Relaxed point defects in FeAl2B2 (P4/mbm)

Each is one defect in a periodic cell, named by the atoms that it adds and removes. Nearby atoms may have rearranged, and its site needn't be the most stable one. Unless it was free, the lattice is the bulk crystal's, which may come from another functional.

Mn in place of one Fe atom (Al32B32Fe15Mn), relaxed in PBEsol:
80
Lattice="5.4904 5.4904 -6.2664 5.4904 -5.4904 -6.2664 -5.4904 -5.4904 -6.2664" pbc="T T T"
B 3.348 -4.886 -15.668
B 6.095 -3.348 -15.668
Al 3.761 -6.502 -14.102
Al 1.731 -4.475 -14.098
Al 4.479 -3.761 -14.102
Al 6.506 -1.731 -14.098
B 0.601 -8.842 -12.533
Fe 2.75 -8.223 -12.533
B 2.146 -6.094 -12.533
B 3.353 -4.887 -12.533
B 0.601 -3.36 -12.533
B 6.094 -3.353 -12.533
Fe 2.758 -2.75 -12.533
B 4.887 -2.146 -12.533
B 2.139 -0.601 -12.533
B 7.621 -0.601 -12.533
Al -1.017 -9.245 -10.973
Al 1.014 -7.219 -10.969
Al 3.761 -6.502 -10.964
Al 1.731 -4.475 -10.968
Al -1.014 -3.761 -10.969
Al 4.479 -3.761 -10.964
Al 1.017 -1.736 -10.973
Al 6.506 -1.731 -10.968
Al 3.761 -1.014 -10.969
Al 9.245 -1.017 -10.973
Al 1.736 1.017 -10.973
Al 7.219 1.014 -10.969
B -0.602 -7.633 -9.402
B 2.142 -6.093 -9.398
Fe 0 -5.49 -9.4
B -2.142 -4.888 -9.398
B 3.348 -4.886 -9.398
B 0.602 -3.348 -9.402
B 6.095 -3.348 -9.398
Fe 2.745 -2.745 -9.4
B -0.605 -2.142 -9.401
B 4.888 -2.142 -9.398
B 2.142 -0.605 -9.401
B 7.633 -0.602 -9.402
Fe 0 0 -9.413
Fe 5.49 0 -9.4
B 3.348 0.602 -9.402
B 6.093 2.142 -9.398
Al -1.729 -6.504 -7.83
Al 3.755 -6.507 -7.826
Al -3.755 -4.474 -7.826
Al 1.729 -4.477 -7.83
Al -1.015 -3.759 -7.831
Al 4.474 -3.755 -7.826
Al 1.012 -1.729 -7.835
Al 6.504 -1.729 -7.83
Al 3.759 -1.015 -7.831
Al 1.729 1.012 -7.835
Al 4.477 1.729 -7.83
Al 6.507 3.755 -7.826
Fe 0 -5.49 -6.266
B -2.13 -4.889 -6.266
B 3.351 -4.889 -6.266
B 0.603 -3.344 -6.266
Fe 2.733 -2.74 -6.266
B -0.604 -2.138 -6.266
B 4.889 -2.13 -6.266
B 2.138 -0.604 -6.266
Fe 0 0 -6.266
Fe 5.49 0 -6.266
B 3.344 0.603 -6.266
Fe 2.74 2.733 -6.266
B 4.889 3.351 -6.266
Al -1.015 -3.759 -4.702
Al 1.012 -1.729 -4.698
Al 3.759 -1.015 -4.702
Al 1.729 1.012 -4.698
Fe -2.745 -2.745 -3.133
Fe 2.745 -2.745 -3.133
B -0.605 -2.142 -3.132
B 2.142 -0.605 -3.132
Fe 0 0 -3.119
Fe 2.745 2.745 -3.133
Mn 0 0 0
